Relaxed structures from a DFT study of these cases:
- HfCl4 adsorbed on a full inhibitor layer of (dimethylamino)trimethylsilane (bound by SiMe3(NMe2) → SiC5H14N* + ½ H2; 1.9 per nm²) on bare Ru(0001)
- the reaction HfCl4 → HfCl3* + Cl* at a full inhibitor layer of (dimethylamino)trimethylsilane (bound by SiMe3(NMe2) → SiC5H14N* + ½ H2; 1.9 per nm²) on bare Ru(0001)
- the reaction [C5H14NSi]* + HfCl4 → Cl* + [C5H14NSi]HfCl3* at a full inhibitor layer of (dimethylamino)trimethylsilane (bound by SiMe3(NMe2) → SiC5H14N* + ½ H2; 1.9 per nm²) on bare Ru(0001)
- HfCl4 adsorbed on a full inhibitor layer of (dimethylamino)trimethylsilane (bound by SiMe3(NMe2) → SiC5H14N* + ½ H2; 1.9 per nm²), less one molecule per cell, on bare Ru(0001)
- the reaction HfCl4 → HfCl3* + Cl* at a full inhibitor layer of (dimethylamino)trimethylsilane (bound by SiMe3(NMe2) → SiC5H14N* + ½ H2; 1.9 per nm²), less one molecule per cell, on bare Ru(0001)

They can include metastable forms and reference structures, such as a clean host or a free molecule. Learned potentials proposed many of the starting structures, and made any amorphous part.

A slab (C15Cl4H42HfN3Ru100Si3), relaxed in r2SCAN+rVV10 with the first 50 atoms held:
168
Lattice="13.485 0 0 -6.7425 11.6784 0 0 0 27.5" pbc="T T F"
Ru 0 1.557 6
Ru 2.697 1.557 6
Ru 5.394 1.557 6
Ru 8.091 1.557 6
Ru 10.788 1.557 6
Ru -1.349 3.893 6
Ru 1.348 3.893 6
Ru 4.045 3.893 6
Ru 6.742 3.893 6
Ru 9.439 3.893 6
Ru -2.697 6.229 6
Ru 0 6.229 6
Ru 2.697 6.229 6
Ru 5.394 6.229 6
Ru 8.091 6.229 6
Ru -4.046 8.564 6
Ru -1.349 8.564 6
Ru 1.348 8.564 6
Ru 4.045 8.564 6
Ru 6.742 8.564 6
Ru -5.394 10.9 6
Ru -2.697 10.9 6
Ru 0 10.9 6
Ru 2.697 10.9 6
Ru 5.394 10.9 6
Ru 1.348 0.779 8.126
Ru 4.045 0.779 8.126
Ru 6.742 0.779 8.126
Ru 9.439 0.779 8.126
Ru 12.136 0.779 8.126
Ru 0 3.114 8.126
Ru 2.697 3.114 8.126
Ru 5.394 3.114 8.126
Ru 8.091 3.114 8.126
Ru 10.788 3.114 8.126
Ru -1.349 5.45 8.126
Ru 1.348 5.45 8.126
Ru 4.045 5.45 8.126
Ru 6.742 5.45 8.126
Ru 9.439 5.45 8.126
Ru -2.697 7.786 8.126
Ru 0 7.786 8.126
Ru 2.697 7.786 8.126
Ru 5.394 7.786 8.126
Ru 8.091 7.786 8.126
Ru -4.046 10.121 8.126
Ru -1.349 10.121 8.126
Ru 1.348 10.121 8.126
Ru 4.045 10.121 8.126
Ru 6.742 10.121 8.126
Ru 8.095 1.556 10.249
Ru 1.354 3.894 10.215
Ru 4.042 3.891 10.238
Ru -2.702 6.222 10.232
Ru -4.063 8.546 10.242
Ru -1.356 8.57 10.25
Ru 4.041 8.565 10.246
Ru -5.417 10.899 10.239
Ru -2.679 10.91 10.185
Ru 0.01 1.562 10.268
Ru 2.688 1.551 10.254
Ru 5.408 1.556 10.271
Ru 10.785 1.555 10.262
Ru -1.331 3.893 10.254
Ru 6.737 3.896 10.253
Ru 9.43 3.899 10.261
Ru 0.008 6.219 10.255
Ru 2.693 6.228 10.254
Ru 5.405 6.229 10.256
Ru 8.074 6.232 10.297
Ru 1.351 8.568 10.251
Ru 6.75 8.563 10.283
Ru 0.021 10.906 10.258
Ru 2.686 10.894 10.266
Ru 5.385 10.902 10.258
Ru -3.984 10.095 12.221
Ru 1.399 0.784 12.341
Ru 4.033 0.793 12.29
Ru 9.426 0.766 12.305
Ru 12.125 0.802 12.306
Ru 2.685 3.137 12.268
Ru 5.352 3.105 12.272
Ru 8.089 3.101 12.286
Ru 10.802 3.101 12.301
Ru 1.364 5.432 12.292
Ru -1.338 5.464 12.3
Ru 4.003 5.455 12.273
Ru 9.46 5.452 12.307
Ru 2.706 7.75 12.286
Ru -2.695 7.779 12.32
Ru 0.017 7.772 12.275
Ru 5.357 7.772 12.295
Ru -1.373 10.107 12.259
Ru 4.032 10.104 12.273
Ru 6.712 0.758 12.356
Ru -0.04 3.108 12.353
Ru 6.706 5.396 12.393
Ru 1.344 10.077 12.394
Ru 6.673 10.127 12.366
Ru 8.043 7.798 12.491
C -1.184 2.545 14.093
Cl -2.585 6.228 14.235
H 12.185 1.45 14.333
H 11.254 2.976 14.262
C 6.22 0.497 14.434
H 7.652 3.124 14.408
H 9.866 0.615 14.462
H 5.258 3.301 14.505
H 0.302 7.908 14.497
Hf -4.746 9.934 14.562
H -1.386 11.51 14.611
Cl 2.391 0.756 14.669
N 6.599 4.946 14.661
H 4.653 7.603 14.673
C 7.974 7.639 14.713
N 1.226 9.817 14.656
H 4.475 4.873 14.759
H 2.597 8.228 14.772
H -0.839 9.274 14.751
Cl 6.323 10.488 14.837
H 5.936 1.446 14.902
H 8.67 4.53 14.874
H 3.34 9.836 14.882
C 7.705 4.048 15.026
C 5.344 4.27 15.03
H 1.335 4.948 14.986
C 0.144 8.881 15.013
H 2.078 3.354 15.062
H 8.95 7.341 15.118
C 2.475 9.24 15.18
C 9.247 0.712 15.376
H 7.607 8.443 15.414
Si 0.888 11.452 15.364
H 9.066 1.776 15.531
Si 6.74 6.52 15.519
C 1.362 4.013 15.556
C 5.07 7.32 15.649
Si -0.325 3.215 15.692
H 7.62 3.714 16.071
H 5.311 4.045 16.107
H 4.336 6.681 16.147
H 0.151 8.659 16.089
H 9.885 0.356 16.192
H 5.177 8.236 16.236
H 2.447 9.159 16.277
Cl -3.116 9.551 16.286
N -1.336 4.411 16.425
H 0.024 6.008 16.445
H 0.405 0.955 16.501
H 10.517 3.095 16.529
H 1.736 4.229 16.564
H 10.117 4.805 16.751
C -0.235 1.757 16.866
H -1.635 6.445 16.851
H 12.257 1.332 17.039
C 10.866 4.033 16.968
C -0.868 5.669 16.967
C 0.427 11.216 17.169
H 8.3 5.773 17.347
C 7.286 6.172 17.279
H -0.554 10.749 17.28
H 7.116 0.523 17.643
H 1.158 10.63 17.732
H 0.154 2.098 17.829
H 6.613 5.482 17.796
H 7.274 7.112 17.838
H -0.633 5.597 18.041
H 10.896 3.899 18.061

A slab (C15Cl4H42HfN3Ru100Si3), relaxed in r2SCAN+rVV10 with the first 50 atoms held:
168
Lattice="13.485 0 0 -6.7425 11.6784 0 0 0 27.5" pbc="T T F"
Ru 0 1.557 6
Ru 2.697 1.557 6
Ru 5.394 1.557 6
Ru 8.091 1.557 6
Ru 10.788 1.557 6
Ru -1.349 3.893 6
Ru 1.348 3.893 6
Ru 4.045 3.893 6
Ru 6.742 3.893 6
Ru 9.439 3.893 6
Ru -2.697 6.229 6
Ru 0 6.229 6
Ru 2.697 6.229 6
Ru 5.394 6.229 6
Ru 8.091 6.229 6
Ru -4.046 8.564 6
Ru -1.349 8.564 6
Ru 1.348 8.564 6
Ru 4.045 8.564 6
Ru 6.742 8.564 6
Ru -5.394 10.9 6
Ru -2.697 10.9 6
Ru 0 10.9 6
Ru 2.697 10.9 6
Ru 5.394 10.9 6
Ru 1.348 0.779 8.126
Ru 4.045 0.779 8.126
Ru 6.742 0.779 8.126
Ru 9.439 0.779 8.126
Ru 12.136 0.779 8.126
Ru 0 3.114 8.126
Ru 2.697 3.114 8.126
Ru 5.394 3.114 8.126
Ru 8.091 3.114 8.126
Ru 10.788 3.114 8.126
Ru -1.349 5.45 8.126
Ru 1.348 5.45 8.126
Ru 4.045 5.45 8.126
Ru 6.742 5.45 8.126
Ru 9.439 5.45 8.126
Ru -2.697 7.786 8.126
Ru 0 7.786 8.126
Ru 2.697 7.786 8.126
Ru 5.394 7.786 8.126
Ru 8.091 7.786 8.126
Ru -4.046 10.121 8.126
Ru -1.349 10.121 8.126
Ru 1.348 10.121 8.126
Ru 4.045 10.121 8.126
Ru 6.742 10.121 8.126
Ru 8.098 1.557 10.234
Ru 1.353 3.893 10.219
Ru 4.041 3.886 10.24
Ru -2.702 6.225 10.237
Ru 2.692 6.225 10.249
Ru -4.061 8.546 10.241
Ru 4.041 8.563 10.242
Ru -5.415 10.899 10.246
Ru -2.691 10.906 10.188
Ru 0.009 1.561 10.27
Ru 2.686 1.556 10.254
Ru 5.411 1.557 10.271
Ru 10.782 1.551 10.259
Ru -1.33 3.891 10.255
Ru 6.735 3.894 10.252
Ru 9.43 3.9 10.258
Ru 0.007 6.219 10.255
Ru 5.406 6.228 10.257
Ru 8.074 6.23 10.293
Ru -1.356 8.571 10.258
Ru 1.348 8.567 10.251
Ru 6.75 8.561 10.278
Ru 0.019 10.907 10.258
Ru 2.683 10.896 10.267
Ru 5.384 10.902 10.255
Ru -4.003 10.091 12.228
Ru 4.033 0.798 12.274
Ru 9.412 0.765 12.296
Ru 12.113 0.799 12.309
Ru 2.686 3.136 12.273
Ru 5.355 3.102 12.28
Ru 8.086 3.085 12.282
Ru 10.795 3.094 12.299
Ru 1.365 5.433 12.29
Ru 4.001 5.449 12.272
Ru -1.336 5.462 12.303
Ru 9.465 5.457 12.303
Ru 2.712 7.743 12.277
Ru -2.698 7.78 12.32
Ru 0.022 7.768 12.281
Ru 5.356 7.765 12.29
Ru 4.023 10.111 12.274
Ru -1.36 10.154 12.293
Ru 6.722 0.739 12.35
Ru 1.396 0.782 12.351
Ru -0.044 3.102 12.357
Ru 6.708 5.383 12.391
Ru 1.362 10.064 12.402
Ru 6.673 10.122 12.359
Ru 8.034 7.789 12.492
C -1.209 2.516 14.081
C 5.907 0.01 14.196
H 11.23 2.954 14.247
Cl -2.568 6.245 14.239
H 12.144 1.418 14.315
H -1.374 10.684 14.254
H 7.823 3.134 14.405
H 5.467 3.127 14.498
H 0.655 7.719 14.497
Hf -4.817 9.906 14.562
H 5.166 0.674 14.664
H 9.33 1.102 14.659
N 6.65 4.884 14.652
H 4.495 7.211 14.675
C 7.922 7.593 14.707
N 1.233 9.754 14.68
Cl 2.204 0.711 14.752
H 4.54 4.626 14.795
H 8.749 4.623 14.811
H 2.859 8.439 14.834
H -0.706 8.847 14.815
Cl 6.223 10.397 14.812
H 3.307 10.15 14.902
C 5.463 4.099 15.035
C 7.825 4.077 14.996
C 0.338 8.632 15.042
H 2.022 3.307 15.088
H 1.277 4.899 15.055
H 8.897 7.292 15.108
C 2.561 9.418 15.218
Si 0.595 11.314 15.331
H 7.559 8.396 15.411
Si 6.709 6.453 15.521
C 8.785 0.796 15.563
C 1.307 3.951 15.601
Si -0.384 3.161 15.707
C 4.991 7.135 15.651
H 7.793 3.765 16.049
H 8.426 1.703 16.052
H 5.478 3.852 16.108
H 5.036 8.137 16.084
H 0.415 8.401 16.112
H 9.5 0.331 16.249
H 4.364 6.513 16.295
H 2.544 9.363 16.317
Cl -3.179 9.464 16.259
H 10.4 3.097 16.399
N -1.408 4.364 16.415
H 0.219 0.858 16.526
H -0.013 5.925 16.549
H 1.681 4.141 16.614
H 10.058 4.797 16.747
C -0.368 1.701 16.885
C 10.776 3.985 16.914
H -1.679 6.39 16.892
C -0.937 5.592 17.019
H 12.098 1.345 17.059
C 0.002 11.036 17.088
H -0.827 10.332 17.155
C 7.272 6.137 17.283
H 8.322 5.852 17.362
H 6.39 0.311 17.493
H 0.812 10.693 17.738
H 0.041 2.022 17.848
H 6.67 5.372 17.781
H 7.147 7.062 17.855
H 10.783 3.768 17.995
H -0.753 5.482 18.1

A slab (C15Cl4H42HfN3Ru100Si3), relaxed in r2SCAN+rVV10 with the first 50 atoms held:
168
Lattice="13.485 0 0 -6.7425 11.6784 0 0 0 27.5" pbc="T T F"
Ru 0 1.557 6
Ru 2.697 1.557 6
Ru 5.394 1.557 6
Ru 8.091 1.557 6
Ru 10.788 1.557 6
Ru -1.349 3.893 6
Ru 1.348 3.893 6
Ru 4.045 3.893 6
Ru 6.742 3.893 6
Ru 9.439 3.893 6
Ru -2.697 6.229 6
Ru 0 6.229 6
Ru 2.697 6.229 6
Ru 5.394 6.229 6
Ru 8.091 6.229 6
Ru -4.046 8.564 6
Ru -1.349 8.564 6
Ru 1.348 8.564 6
Ru 4.045 8.564 6
Ru 6.742 8.564 6
Ru -5.394 10.9 6
Ru -2.697 10.9 6
Ru 0 10.9 6
Ru 2.697 10.9 6
Ru 5.394 10.9 6
Ru 1.348 0.779 8.126
Ru 4.045 0.779 8.126
Ru 6.742 0.779 8.126
Ru 9.439 0.779 8.126
Ru 12.136 0.779 8.126
Ru 0 3.114 8.126
Ru 2.697 3.114 8.126
Ru 5.394 3.114 8.126
Ru 8.091 3.114 8.126
Ru 10.788 3.114 8.126
Ru -1.349 5.45 8.126
Ru 1.348 5.45 8.126
Ru 4.045 5.45 8.126
Ru 6.742 5.45 8.126
Ru 9.439 5.45 8.126
Ru -2.697 7.786 8.126
Ru 0 7.786 8.126
Ru 2.697 7.786 8.126
Ru 5.394 7.786 8.126
Ru 8.091 7.786 8.126
Ru -4.046 10.121 8.126
Ru -1.349 10.121 8.126
Ru 1.348 10.121 8.126
Ru 4.045 10.121 8.126
Ru 6.742 10.121 8.126
Ru 0.001 1.565 10.234
Ru 2.691 1.557 10.246
Ru 5.397 1.558 10.247
Ru -1.342 3.89 10.244
Ru 1.345 3.894 10.24
Ru 4.047 3.896 10.238
Ru 9.436 3.89 10.25
Ru -2.695 6.234 10.247
Ru 4.041 8.562 10.246
Ru 6.738 8.566 10.25
Ru -5.401 10.919 10.221
Ru -2.682 10.897 10.248
Ru 8.092 1.559 10.252
Ru 10.785 1.554 10.26
Ru 6.739 3.903 10.255
Ru 0.01 6.229 10.26
Ru 2.698 6.227 10.257
Ru 5.403 6.229 10.264
Ru 8.074 6.23 10.282
Ru -4.058 8.561 10.254
Ru -1.338 8.565 10.263
Ru 1.347 8.571 10.266
Ru 0.01 10.889 10.253
Ru 2.692 10.894 10.262
Ru 5.392 10.898 10.259
Ru 4.066 0.811 12.277
Ru 6.723 0.805 12.278
Ru 9.462 0.788 12.291
Ru 12.112 0.777 12.288
Ru 0.044 3.096 12.29
Ru 2.698 3.115 12.293
Ru 5.374 3.081 12.281
Ru 8.068 3.072 12.292
Ru 10.796 3.1 12.318
Ru -1.34 5.434 12.295
Ru 1.378 5.426 12.295
Ru 9.458 5.433 12.279
Ru 4.011 5.453 12.293
Ru -2.697 7.804 12.278
Ru 0.017 7.759 12.326
Ru 2.723 7.758 12.286
Ru 5.371 7.801 12.3
Ru 4.065 10.121 12.29
Ru 6.741 10.144 12.317
Ru -4.063 10.15 12.272
Ru 1.338 0.788 12.376
Ru 6.715 5.423 12.405
Ru 8.118 7.766 12.354
Ru -1.366 10.132 12.353
Ru 1.366 10.135 12.397
C -5.346 11.116 14.052
H -4.424 10.458 14.206
Cl -2.565 4.672 14.298
H 0.335 7.092 14.311
H 7.268 10.425 14.292
C 8.586 7.575 14.449
C -1.596 10.13 14.492
H 12.084 0.789 14.583
H 7.302 3.227 14.596
H 9.068 0.444 14.694
H 0.135 2.947 14.713
N 6.653 5.24 14.704
H -3.972 7.021 14.66
H 5.098 8.03 14.669
N 1.405 10.213 14.701
H 5.025 3.9 14.818
H 4.558 5.61 14.792
H -2.441 9.487 14.785
H 3.503 10.015 14.797
H -1.82 11.144 14.846
H 7.303 0.478 14.861
H 2.619 8.487 14.906
H -4.752 8.576 14.877
H 8.585 4.404 14.991
H 2.71 2.632 15.107
C 7.542 4.148 15.156
C 5.296 4.899 15.177
C 2.607 9.534 15.217
C 1.465 11.615 15.158
H 3.859 1.331 15.327
C 0.016 7.588 15.255
Si -0.119 9.448 15.335
Si 7.207 6.823 15.408
H -0.957 7.156 15.509
Si 1.584 0.474 15.577
C 5.707 7.928 15.58
C 12.277 0.61 15.667
C 2.922 1.747 15.713
C -0.062 2.779 15.786
H 6.042 8.935 15.846
H 5.634 11.209 15.812
H -1.06 3.146 16.018
H 0.746 7.232 15.99
N 0.026 1.322 16.1
H 11.401 0.99 16.208
H 7.39 3.937 16.223
H 5.251 4.895 16.278
H 2.661 9.595 16.315
H 1.581 11.668 16.25
H 0.684 3.33 16.361
H 5.049 7.574 16.38
H 3.08 2.041 16.756
H -3.9 10.534 16.807
H -5.579 10.056 16.959
C -4.911 10.918 16.999
H 8.706 5.908 17.2
C 7.766 6.464 17.172
C -0.183 9.828 17.183
H -0.411 10.877 17.388
H -0.989 9.23 17.619
H 7.937 7.416 17.683
H 0.732 9.568 17.721
H 7.026 5.914 17.76
H -4.846 11.267 18.041
Hf -0.218 1.011 18.221
Cl 11.507 2.424 18.724
Cl 5.776 10.61 18.944
Cl 1.549 1.937 19.404

A slab (C15Cl4H42HfN3Ru100Si3), relaxed in r2SCAN+rVV10 with the first 50 atoms held:
168
Lattice="13.485 0 0 -6.7425 11.6784 0 0 0 27.5" pbc="T T F"
Ru 0 1.557 6
Ru 2.697 1.557 6
Ru 5.394 1.557 6
Ru 8.091 1.557 6
Ru 10.788 1.557 6
Ru -1.349 3.893 6
Ru 1.348 3.893 6
Ru 4.045 3.893 6
Ru 6.742 3.893 6
Ru 9.439 3.893 6
Ru -2.697 6.229 6
Ru 0 6.229 6
Ru 2.697 6.229 6
Ru 5.394 6.229 6
Ru 8.091 6.229 6
Ru -4.046 8.564 6
Ru -1.349 8.564 6
Ru 1.348 8.564 6
Ru 4.045 8.564 6
Ru 6.742 8.564 6
Ru -5.394 10.9 6
Ru -2.697 10.9 6
Ru 0 10.9 6
Ru 2.697 10.9 6
Ru 5.394 10.9 6
Ru 1.348 0.779 8.126
Ru 4.045 0.779 8.126
Ru 6.742 0.779 8.126
Ru 9.439 0.779 8.126
Ru 12.136 0.779 8.126
Ru 0 3.114 8.126
Ru 2.697 3.114 8.126
Ru 5.394 3.114 8.126
Ru 8.091 3.114 8.126
Ru 10.788 3.114 8.126
Ru -1.349 5.45 8.126
Ru 1.348 5.45 8.126
Ru 4.045 5.45 8.126
Ru 6.742 5.45 8.126
Ru 9.439 5.45 8.126
Ru -2.697 7.786 8.126
Ru 0 7.786 8.126
Ru 2.697 7.786 8.126
Ru 5.394 7.786 8.126
Ru 8.091 7.786 8.126
Ru -4.046 10.121 8.126
Ru -1.349 10.121 8.126
Ru 1.348 10.121 8.126
Ru 4.045 10.121 8.126
Ru 6.742 10.121 8.126
Ru 0.004 1.561 10.239
Ru 2.69 1.557 10.242
Ru 5.396 1.559 10.25
Ru -1.346 3.888 10.242
Ru 1.346 3.894 10.241
Ru 4.047 3.894 10.238
Ru -2.693 6.233 10.247
Ru -1.336 8.557 10.22
Ru 4.039 8.561 10.249
Ru -5.399 10.916 10.219
Ru -2.698 10.908 10.245
Ru 8.093 1.554 10.253
Ru 10.781 1.556 10.258
Ru 6.738 3.901 10.255
Ru 9.436 3.887 10.255
Ru 0.012 6.233 10.252
Ru 2.698 6.225 10.254
Ru 5.403 6.227 10.265
Ru 8.073 6.229 10.286
Ru -4.059 8.561 10.262
Ru 1.352 8.565 10.255
Ru 6.739 8.566 10.255
Ru 0.013 10.898 10.259
Ru 2.692 10.9 10.263
Ru 5.392 10.896 10.258
Ru 4.074 0.806 12.287
Ru 6.724 0.795 12.29
Ru 9.455 0.788 12.3
Ru 12.107 0.773 12.285
Ru 0.048 3.101 12.287
Ru 2.693 3.113 12.29
Ru 5.371 3.078 12.282
Ru 8.077 3.071 12.292
Ru 10.795 3.101 12.323
Ru -1.329 5.42 12.297
Ru 1.369 5.442 12.293
Ru 4.007 5.448 12.29
Ru 9.453 5.439 12.279
Ru -2.667 7.812 12.288
Ru -0.008 7.802 12.338
Ru 2.711 7.758 12.286
Ru 5.367 7.801 12.304
Ru -1.355 10.125 12.296
Ru 4.057 10.124 12.29
Ru 6.739 10.141 12.325
Ru -4.062 10.151 12.292
Ru 1.349 0.779 12.383
Ru 6.71 5.415 12.406
Ru 8.117 7.755 12.361
Ru 1.382 10.122 12.402
C -1.149 8.622 14.01
C -5.375 11.064 14.028
H -1.502 9.724 14.155
H -4.442 10.388 14.179
H 7.228 10.36 14.244
Cl -2.466 4.612 14.342
H -2.003 8.043 14.433
H 12.23 1.486 14.463
H 0.82 3.011 14.532
C 8.515 7.505 14.466
H 7.379 3.225 14.601
H 4.946 7.823 14.576
N 6.63 5.205 14.705
H 9.389 6.867 14.664
H 5.068 3.786 14.804
H 4.519 5.471 14.788
N 1.322 10.062 14.75
H 8.256 0.479 14.866
H 1.911 6.855 14.893
H -4.72 8.484 14.896
H 3.334 10.654 14.93
H -0.158 11.584 14.887
H 8.604 4.467 14.979
H 3.084 8.906 14.957
H 3.287 2.025 15.122
C 7.575 4.161 15.154
C 5.29 4.795 15.171
Si 0.228 8.699 15.266
C 2.677 9.855 15.298
C 0.852 11.373 15.25
Si 7.105 6.81 15.408
C 12.382 1.154 15.517
C 5.569 7.868 15.486
H 12.227 0.078 15.591
Si 1.58 0.298 15.632
H 3.998 0.497 15.589
C 0.541 2.957 15.613
C 1.17 7.132 15.647
H 5.838 8.919 15.62
H -0.345 3.585 15.745
H 0.435 6.319 15.678
C 3.188 1.196 15.826
N 0.247 1.542 15.995
H 11.582 1.689 16.076
H 1.387 3.336 16.19
H 7.443 3.946 16.223
H 5.242 4.781 16.271
H 4.927 7.568 16.321
H 0.86 11.405 16.348
H 2.67 9.878 16.399
H 1.65 7.201 16.629
H -1.223 10.046 16.824
H 3.333 1.552 16.85
C -0.552 9.188 16.909
H -4.612 9.981 16.915
H 7.145 10.256 17.049
C -5.371 10.76 17.044
C 7.605 6.504 17.2
H 8.555 5.97 17.277
H -1.145 8.34 17.267
H 7.736 7.474 17.69
H 0.189 9.412 17.682
H 6.855 5.953 17.774
Hf -0.46 1.899 17.988
H -5.205 11.195 18.035
Cl -1.863 3.731 18.215
Cl 11.914 0.065 18.856
Cl 1.472 2.314 19.192

A slab (C15H42N3Ru100Si3), relaxed in r2SCAN+rVV10 with the first 50 atoms held:
163
Lattice="13.485 0 0 -6.7425 11.6784 0 0 0 25" pbc="T T F"
Ru 0 1.557 6
Ru 2.697 1.557 6
Ru 5.394 1.557 6
Ru 8.091 1.557 6
Ru 10.788 1.557 6
Ru -1.349 3.893 6
Ru 1.348 3.893 6
Ru 4.045 3.893 6
Ru 6.742 3.893 6
Ru 9.439 3.893 6
Ru -2.697 6.229 6
Ru 0 6.229 6
Ru 2.697 6.229 6
Ru 5.394 6.229 6
Ru 8.091 6.229 6
Ru -4.046 8.564 6
Ru -1.349 8.564 6
Ru 1.348 8.564 6
Ru 4.045 8.564 6
Ru 6.742 8.564 6
Ru -5.394 10.9 6
Ru -2.697 10.9 6
Ru 0 10.9 6
Ru 2.697 10.9 6
Ru 5.394 10.9 6
Ru 1.348 0.779 8.126
Ru 4.045 0.779 8.126
Ru 6.742 0.779 8.126
Ru 9.439 0.779 8.126
Ru 12.136 0.779 8.126
Ru 0 3.114 8.126
Ru 2.697 3.114 8.126
Ru 5.394 3.114 8.126
Ru 8.091 3.114 8.126
Ru 10.788 3.114 8.126
Ru -1.349 5.45 8.126
Ru 1.348 5.45 8.126
Ru 4.045 5.45 8.126
Ru 6.742 5.45 8.126
Ru 9.439 5.45 8.126
Ru -2.697 7.786 8.126
Ru 0 7.786 8.126
Ru 2.697 7.786 8.126
Ru 5.394 7.786 8.126
Ru 8.091 7.786 8.126
Ru -4.046 10.121 8.126
Ru -1.349 10.121 8.126
Ru 1.348 10.121 8.126
Ru 4.045 10.121 8.126
Ru 6.742 10.121 8.126
Ru 0.003 1.559 10.249
Ru 2.689 1.559 10.24
Ru 10.783 1.558 10.25
Ru 4.045 3.894 10.244
Ru 0.005 6.228 10.241
Ru -1.333 8.556 10.224
Ru -5.399 10.916 10.219
Ru -2.695 10.907 10.247
Ru 5.399 1.56 10.253
Ru 8.094 1.553 10.256
Ru -1.348 3.891 10.251
Ru 1.347 3.894 10.251
Ru 6.738 3.901 10.252
Ru 9.444 3.894 10.265
Ru -2.693 6.227 10.252
Ru 2.697 6.224 10.252
Ru 5.402 6.226 10.264
Ru 8.071 6.23 10.259
Ru -4.055 8.559 10.259
Ru 1.351 8.563 10.255
Ru 4.039 8.564 10.254
Ru 6.74 8.567 10.251
Ru 0.013 10.898 10.26
Ru 2.695 10.898 10.258
Ru 5.39 10.898 10.269
Ru 4.074 0.803 12.288
Ru 6.724 0.795 12.291
Ru 9.458 0.8 12.295
Ru 12.097 0.785 12.308
Ru 0.006 3.13 12.314
Ru 2.694 3.11 12.29
Ru 5.369 3.082 12.285
Ru 8.107 3.082 12.292
Ru 10.784 3.122 12.304
Ru -1.35 5.413 12.296
Ru 1.353 5.448 12.295
Ru 4.008 5.446 12.291
Ru 9.467 5.437 12.283
Ru 8.129 7.744 12.347
Ru -2.66 7.793 12.293
Ru -0.009 7.792 12.347
Ru 2.712 7.754 12.286
Ru 5.371 7.795 12.306
Ru -4.058 10.147 12.292
Ru -1.353 10.125 12.296
Ru 4.055 10.117 12.291
Ru 6.748 10.133 12.325
Ru 1.36 0.774 12.364
Ru 6.729 5.407 12.401
Ru 1.385 10.125 12.397
C -1.115 8.64 14.023
C -5.355 11.047 13.986
H -1.467 9.743 14.16
H -4.43 10.369 14.169
H 7.238 10.35 14.214
C 8.602 7.423 14.423
H -0.032 3.013 14.474
H 4.974 7.711 14.535
H -1.963 8.067 14.46
H 12.028 0.924 14.555
H 7.551 3.215 14.579
H 9.429 6.704 14.579
N 6.735 5.169 14.694
N 1.354 10.103 14.729
H 8.266 0.524 14.833
H 5.228 3.688 14.805
H 8.751 4.499 14.874
H 4.622 5.352 14.853
H 2.001 6.931 14.877
H -4.529 8.363 14.864
H 3.141 8.98 14.928
H 3.358 10.735 14.889
H -0.144 11.61 14.867
H 3.182 2.103 15.094
C 7.739 4.167 15.109
C 5.428 4.696 15.193
C 0.872 11.413 15.223
Si 0.278 8.733 15.265
C 2.72 9.925 15.264
Si 7.172 6.789 15.383
C 5.622 7.828 15.423
H 3.944 0.584 15.522
C 0.226 2.808 15.549
H 5.87 8.89 15.489
Si 1.505 0.332 15.618
C 12.329 0.87 15.638
C 1.259 7.191 15.638
H 1.222 3.217 15.713
H 0.558 6.351 15.684
C 3.115 1.253 15.777
N 0.159 1.409 15.857
H 5.526 11.499 15.937
H -0.509 3.375 16.133
H 11.567 1.44 16.183
H 7.665 3.961 16.186
H 5.419 4.647 16.292
H 5.003 7.563 16.287
H 0.886 11.452 16.32
H 2.723 9.957 16.365
H 1.752 7.278 16.612
H 3.262 1.601 16.804
H -1.17 10.076 16.827
C -0.491 9.224 16.912
H -4.515 9.986 16.858
H 7.223 10.168 16.979
C -5.318 10.72 16.979
C 7.656 6.529 17.184
H 8.614 6.015 17.288
H -1.074 8.375 17.281
H 7.763 7.512 17.654
H 0.256 9.458 17.676
H 6.907 5.978 17.759
H -5.206 11.185 17.962
